Relaxed structures: F-43m SiC(110) on R-3c LaAlO3(11-20)

3 cells of SiC(110) on 1 of LaAlO3(11-20), with [1-1-2] along [1-10-1]; the film is strained by +0.4% and +0.1% in the plane and +0.0% along its normal. The learned potential PET-MAD placed the film on the substrate, for up to three pairs of terminations. DFT then relaxed up to 6 Å on each side of the interface, with the rest of the substrate held and the rest of the film rigid, and the same atoms of each slab alone.

The interface (14 Al, 36 C, 14 La, 42 O and 36 Si atoms), relaxed in r2SCAN+rVV10:
142
Lattice="5.3394 0 0 -0.0204 7.5582 0 0 0 50.4" pbc="T T F"
O 1.689 0.021 7.082
O 3.636 3.759 7.084
O -0.015 5.668 7.977
La 2.654 5.67 8.023
O -0.003 1.89 8.11
La 2.665 1.893 8.067
Al 5.11 3.799 8.172
Al 0.199 7.539 8.171
O 1.404 3.832 9.236
O 3.905 7.505 9.232
O 4.12 3.844 9.661
O 1.188 7.489 9.659
O 2.665 1.889 10.669
Al 2.655 0.007 10.786
La 5.334 1.892 10.791
Al 2.674 3.772 10.787
La 5.323 5.67 10.805
O 2.656 5.67 10.892
O 4.045 0.082 12.079
O 1.286 3.697 12.082
O 1.388 0.105 12.189
O 3.943 3.671 12.188
O -0.015 5.669 13.314
Al 0 0 13.464
La 2.665 1.89 13.464
Al -0.01 3.779 13.464
La 2.654 5.669 13.464
O -0.005 1.89 13.615
O 3.919 3.885 14.726
O 1.39 7.452 14.726
O 1.249 3.885 14.877
O 4.06 7.452 14.877
O 2.665 1.89 15.989
Al 2.67 0 16.139
La -0.005 1.89 16.139
Al 2.659 3.779 16.139
La -0.015 5.669 16.139
O 2.654 5.669 16.29
O 1.26 0.106 17.401
O 4.07 3.673 17.401
O 3.929 0.106 17.552
O 1.4 3.673 17.552
O -0.015 5.669 18.663
Al 0 0 18.814
La 2.665 1.89 18.814
Al -0.01 3.779 18.814
La 2.654 5.669 18.814
O -0.005 1.89 18.964
O 1.323 3.911 20.15
O 3.979 7.429 20.148
O 3.989 3.885 20.169
O 1.309 7.458 20.187
O 2.661 1.889 21.282
Al 2.711 0.037 21.52
La 5.32 1.864 21.485
Al 2.62 3.745 21.494
La -0.01 5.682 21.455
O 2.642 5.671 21.645
O 4.111 0.212 22.771
O 1.216 3.544 22.767
O 1.393 0.192 23.044
O 3.934 3.613 22.979
O -0.003 5.664 23.815
La 2.745 5.66 24.054
La 2.632 1.922 24.209
Al 0.048 3.87 24.227
Al 0.029 7.418 24.404
O 5.262 1.972 24.886
O 1.621 4.053 25.229
O 3.777 7.295 25.244
C 1.198 6.785 26.311
C 4.633 4.251 26.387
Si 4.659 2.412 26.547
C 2.961 1.768 26.628
Si 1.018 4.893 26.576
Si 2.9 7.526 26.655
Si 3.772 4.888 27.942
Si 0.27 7.411 27.934
C 0.288 1.734 27.982
Si 2.037 2.409 28.034
C 1.995 4.293 28.034
C 3.837 6.763 28.035
Si 4.697 2.375 29.537
C 4.683 4.264 29.513
C 1.139 6.799 29.516
C 2.922 1.755 29.574
Si 1.119 4.913 29.559
Si 2.924 7.422 29.563
C 0.257 1.754 31.073
Si 2.033 2.383 31.093
C 2.02 4.273 31.082
Si 3.802 4.894 31.07
C 3.808 6.784 31.085
Si 0.243 7.425 31.071
C 2.926 1.75 32.617
Si 4.704 2.38 32.617
C 4.699 4.269 32.617
Si 1.138 4.899 32.617
C 1.133 6.789 32.617
Si 2.911 7.419 32.617
C 0.256 1.75 34.156
Si 2.035 2.38 34.156
C 2.03 4.269 34.156
Si 3.808 4.899 34.156
C 3.803 6.789 34.156
Si 0.241 7.419 34.156
C 2.926 1.75 35.694
Si 4.704 2.38 35.694
C 4.699 4.269 35.694
Si 1.138 4.899 35.694
C 1.133 6.789 35.694
Si 2.911 7.419 35.694
C 0.256 1.75 37.232
Si 2.035 2.38 37.232
C 2.03 4.269 37.232
Si 3.808 4.899 37.232
C 3.803 6.789 37.232
Si 0.241 7.419 37.232
C 2.929 1.748 38.765
Si 4.706 2.379 38.769
C 4.702 4.267 38.765
Si 1.14 4.898 38.769
C 1.136 6.787 38.765
Si 2.913 7.418 38.769
C 0.253 1.751 40.308
Si 2.032 2.381 40.281
C 2.026 4.271 40.308
Si 3.805 4.9 40.281
C 3.799 6.79 40.308
Si 0.238 7.42 40.281
C 2.949 1.733 41.852
Si 4.704 2.379 41.887
C 4.722 4.252 41.852
Si 1.138 4.899 41.887
C 1.155 6.771 41.852
Si 2.911 7.418 41.887
Si 1.851 2.51 43.117
Si 3.624 5.029 43.117
Si 0.057 7.548 43.117
C 0.291 1.724 43.352
C 2.064 4.243 43.352
C 3.837 6.763 43.352

The strained slab of F-43m SiC(110) alone (36 C and 36 Si atoms), relaxed in r2SCAN+rVV10:
72
Lattice="5.3394 0 0 -0.0204 7.5582 0 0 0 30.24" pbc="T T F"
C 2.4 2.043 6.676
C 4.173 4.563 6.676
C 0.606 7.082 6.676
Si 0.821 1.272 6.902
Si 2.594 3.791 6.902
Si 4.367 6.311 6.902
Si 3.319 1.392 8.144
Si 5.091 3.912 8.144
Si 1.525 6.431 8.144
C 5.077 2.037 8.184
C 1.51 4.556 8.184
C 3.283 7.076 8.184
C 2.438 2.016 9.735
Si 2.431 3.905 9.75
C 4.21 4.535 9.735
Si 4.204 6.424 9.75
C 0.644 7.055 9.735
Si 0.659 1.386 9.75
Si 3.319 1.391 11.271
C 5.097 2.022 11.275
Si 5.091 3.911 11.271
C 1.53 4.542 11.275
Si 1.525 6.43 11.271
C 3.303 7.061 11.275
Si 0.651 1.39 12.813
C 2.43 2.02 12.813
Si 2.425 3.909 12.813
C 4.203 4.539 12.813
Si 4.197 6.429 12.813
C 0.636 7.059 12.813
Si 3.321 1.39 14.351
C 5.099 2.02 14.351
Si 5.094 3.909 14.351
C 1.533 4.539 14.351
Si 1.528 6.429 14.351
C 3.306 7.059 14.351
Si 0.651 1.39 15.889
C 2.43 2.02 15.889
Si 2.425 3.909 15.889
C 4.203 4.539 15.889
Si 4.197 6.429 15.889
C 0.636 7.059 15.889
Si 3.321 1.39 17.428
C 5.099 2.02 17.428
Si 5.094 3.909 17.428
C 1.533 4.539 17.428
Si 1.528 6.429 17.428
C 3.306 7.059 17.428
Si 0.65 1.391 18.964
C 2.427 2.022 18.961
Si 2.423 3.91 18.964
C 4.2 4.542 18.961
Si 4.196 6.43 18.964
C 0.633 7.061 18.961
Si 3.324 1.389 20.476
C 5.103 2.019 20.504
Si 5.097 3.908 20.476
C 1.537 4.538 20.504
Si 1.531 6.428 20.476
C 3.31 7.058 20.504
C 2.407 2.037 22.047
C 4.18 4.556 22.047
C 0.614 7.076 22.047
Si 0.652 1.391 22.082
Si 2.425 3.91 22.082
Si 4.198 6.429 22.082
Si 3.505 1.26 23.313
Si 5.278 3.78 23.313
Si 1.712 6.299 23.313
C 5.065 2.046 23.547
C 1.499 4.565 23.547
C 3.272 7.085 23.547

The interface (14 Al, 36 C, 14 La, 42 O and 36 Si atoms), relaxed in r2SCAN+rVV10:
142
Lattice="5.3394 0 0 -0.0204 7.5582 0 0 0 50.4" pbc="T T F"
O 1.657 0.021 7.079
O 1.631 3.772 7.124
O 5.159 5.679 7.926
La 2.596 5.682 8.048
La 2.603 1.896 8.067
O 5.227 1.883 8.093
Al 0.139 3.81 8.193
Al 0.149 7.535 8.171
O 3.912 3.824 9.276
O 3.961 7.517 9.354
O 1.243 7.45 9.596
O 1.189 3.871 9.665
O 2.647 1.891 10.667
Al 2.665 0.006 10.791
La 5.32 1.877 10.794
Al 2.667 3.773 10.79
La 5.282 5.689 10.819
O 2.71 5.666 10.91
O 4.091 3.672 12.034
O 1.333 0.093 12.144
O 3.996 0.099 12.138
O 1.436 3.693 12.254
O -0.015 5.669 13.318
Al 0 0 13.469
La 2.665 1.89 13.469
Al -0.01 3.779 13.469
La 2.654 5.669 13.469
O -0.005 1.89 13.619
O 3.919 3.885 14.731
O 1.39 7.452 14.731
O 1.249 3.885 14.881
O 4.06 7.452 14.881
O 2.665 1.89 15.993
Al 2.67 0 16.143
La -0.005 1.89 16.143
Al 2.659 3.779 16.143
La -0.015 5.669 16.143
O 2.654 5.669 16.294
O 1.26 0.106 17.406
O 4.07 3.673 17.406
O 3.929 0.106 17.556
O 1.4 3.673 17.556
O -0.015 5.669 18.668
Al 0 0 18.818
La 2.665 1.89 18.818
Al -0.01 3.779 18.818
La 2.654 5.669 18.818
O -0.005 1.89 18.969
O 1.328 3.908 20.155
O 3.998 3.88 20.188
O 3.988 7.425 20.154
O 1.322 7.452 20.172
O 2.67 1.89 21.284
Al 2.711 0.035 21.499
La 0.012 1.914 21.488
Al 2.621 3.742 21.524
La 5.32 5.657 21.457
O 2.667 5.666 21.65
O 4.116 0.235 22.769
O 1.222 3.564 22.779
O 1.4 0.168 22.981
O 3.941 3.587 23.04
O 5.317 5.673 23.816
La 2.572 5.676 24.059
La 2.705 1.857 24.215
Al 5.267 7.467 24.229
Al 5.292 3.916 24.396
O 0.073 1.808 24.89
O 1.536 4.043 25.247
O 3.693 7.286 25.231
C 4.116 4.553 26.317
C 0.68 7.087 26.393
Si 0.676 1.37 26.549
C 2.375 2.012 26.631
Si 4.294 6.445 26.578
Si 2.415 3.813 26.656
Si 5.042 3.929 27.941
Si 1.543 6.449 27.947
Si 3.297 1.371 28.039
C 5.047 2.046 27.985
C 1.478 4.572 28.037
C 3.32 7.046 28.039
Si 0.633 1.407 29.544
C 4.171 4.543 29.522
C 0.631 7.076 29.516
C 2.409 2.024 29.579
Si 2.387 3.917 29.569
Si 4.194 6.429 29.565
Si 3.301 1.397 31.097
C 5.076 2.03 31.081
Si 5.069 3.916 31.074
C 1.505 4.554 31.092
Si 1.511 6.444 31.073
C 3.292 7.066 31.09
Si 0.632 1.399 32.622
C 2.41 2.029 32.622
Si 2.405 3.919 32.622
C 4.183 4.548 32.622
Si 4.178 6.438 32.622
C 0.617 7.068 32.622
Si 3.302 1.399 34.16
C 5.08 2.029 34.16
Si 5.075 3.919 34.16
C 1.513 4.548 34.16
Si 1.508 6.438 34.16
C 3.286 7.068 34.16
Si 0.632 1.399 35.699
C 2.41 2.029 35.699
Si 2.405 3.919 35.699
C 4.183 4.548 35.699
Si 4.178 6.438 35.699
C 0.617 7.068 35.699
Si 3.302 1.399 37.237
C 5.08 2.029 37.237
Si 5.075 3.919 37.237
C 1.513 4.548 37.237
Si 1.508 6.438 37.237
C 3.286 7.068 37.237
Si 0.63 1.4 38.774
C 2.407 2.031 38.77
Si 2.403 3.92 38.774
C 4.18 4.551 38.77
Si 4.176 6.439 38.774
C 0.614 7.07 38.77
Si 3.304 1.398 40.286
C 5.084 2.028 40.313
Si 5.077 3.917 40.286
C 1.517 4.547 40.313
Si 1.511 6.437 40.286
C 3.29 7.067 40.313
Si 0.632 1.4 41.892
C 2.388 2.046 41.857
Si 2.405 3.919 41.892
C 4.161 4.566 41.857
Si 4.178 6.439 41.892
C 0.594 7.085 41.857
Si 3.486 1.269 43.122
Si 5.259 3.789 43.122
Si 1.692 6.308 43.122
C 5.045 2.055 43.356
C 1.479 4.574 43.356
C 3.252 7.094 43.356

The interface (14 Al, 36 C, 14 La, 42 O and 36 Si atoms), relaxed in r2SCAN+rVV10:
142
Lattice="5.3394 0 0 -0.0204 7.5582 0 0 0 50.4" pbc="T T F"
O 3.661 0.018 7.094
O 1.663 3.761 7.09
O -0.013 5.671 7.997
La 2.653 5.672 8.017
O -0.005 1.888 8.122
La 2.662 1.891 8.058
Al 0.2 3.797 8.183
Al 5.107 7.542 8.185
O 3.891 3.825 9.194
O 1.415 7.513 9.203
O 1.177 3.83 9.693
O 4.129 7.504 9.694
O 2.667 1.89 10.677
Al 2.667 0.007 10.781
La -0.005 1.89 10.784
Al 2.662 3.771 10.78
La -0.015 5.671 10.804
O 2.654 5.668 10.872
O 1.22 0.08 11.997
O 4.11 3.7 11.995
O 3.873 0.086 12.262
O 1.455 3.691 12.263
O -0.015 5.669 13.308
Al 0 0 13.458
La 2.665 1.89 13.458
Al -0.01 3.779 13.458
La 2.654 5.669 13.458
O -0.005 1.89 13.609
O 3.919 3.885 14.72
O 1.39 7.452 14.72
O 1.249 3.885 14.871
O 4.06 7.452 14.871
O 2.665 1.89 15.982
Al 2.67 0 16.133
La -0.005 1.89 16.133
Al 2.659 3.779 16.133
La -0.015 5.669 16.133
O 2.654 5.669 16.283
O 1.26 0.106 17.395
O 4.07 3.673 17.395
O 3.929 0.106 17.546
O 1.4 3.673 17.546
O -0.015 5.669 18.657
Al 0 0 18.808
La 2.665 1.89 18.808
Al -0.01 3.779 18.808
La 2.654 5.669 18.808
O -0.005 1.89 18.958
O 3.885 3.803 20.03
O 1.412 7.532 20.041
O 1.219 3.813 20.278
O 4.077 7.528 20.258
O 2.651 5.67 21.395
La -0.003 1.908 21.462
O 2.644 1.889 21.527
Al 2.681 3.846 21.5
La 5.305 5.644 21.496
Al 2.627 7.496 21.48
O 4.119 3.914 22.691
O 1.189 7.38 22.725
O 3.912 7.429 23.02
O 1.41 3.948 23.099
O 0.027 1.889 23.846
La 2.773 1.895 24.013
Al 0.07 0.107 24.236
La 2.635 5.712 24.201
Al 0.098 3.612 24.462
O 5.28 5.752 24.88
O 1.668 0.277 25.211
O 3.807 3.528 25.219
C 1.235 3.007 26.315
C 4.685 0.472 26.39
Si 4.676 6.191 26.543
Si 1.072 1.11 26.566
Si 2.94 3.748 26.641
C 2.979 5.547 26.624
Si 3.818 1.109 27.938
Si 0.314 3.629 27.937
C 2.041 0.512 28.03
C 3.878 2.986 28.023
C 0.308 5.512 27.977
Si 2.058 6.187 28.031
C 4.726 0.485 29.51
C 1.185 3.015 29.516
Si 4.722 6.154 29.535
Si 1.164 1.129 29.555
Si 2.969 3.64 29.56
C 2.946 5.533 29.572
C 2.064 0.492 31.082
Si 3.847 1.113 31.067
C 3.854 3.003 31.084
Si 0.29 3.643 31.068
C 0.28 5.529 31.072
Si 2.057 6.16 31.091
C 4.742 0.489 32.616
Si 1.181 1.119 32.616
C 1.175 3.009 32.616
Si 2.954 3.638 32.616
C 2.948 5.528 32.616
Si 4.727 6.158 32.616
C 2.072 0.489 34.154
Si 3.85 1.119 34.154
C 3.845 3.009 34.154
Si 0.284 3.638 34.154
C 0.279 5.528 34.154
Si 2.057 6.158 34.154
C 4.742 0.489 35.693
Si 1.181 1.119 35.693
C 1.175 3.009 35.693
Si 2.954 3.638 35.693
C 2.948 5.528 35.693
Si 4.727 6.158 35.693
C 2.072 0.489 37.231
Si 3.85 1.119 37.231
C 3.845 3.009 37.231
Si 0.284 3.638 37.231
C 0.279 5.528 37.231
Si 2.057 6.158 37.231
C 4.745 0.487 38.764
Si 1.182 1.118 38.768
C 1.178 3.006 38.764
Si 2.955 3.637 38.768
C 2.951 5.526 38.764
Si 4.728 6.157 38.768
C 2.068 0.49 40.307
Si 3.847 1.12 40.28
C 3.841 3.01 40.307
Si 0.281 3.639 40.28
C 0.275 5.529 40.307
Si 2.054 6.159 40.28
C 4.764 0.472 41.851
Si 1.18 1.118 41.886
C 1.198 2.991 41.851
Si 2.953 3.638 41.886
C 2.971 5.511 41.851
Si 4.726 6.157 41.886
Si 3.666 1.249 43.116
Si 0.1 3.768 43.116
Si 1.873 6.287 43.116
C 2.106 0.463 43.35
C 3.879 2.982 43.35
C 0.313 5.502 43.35
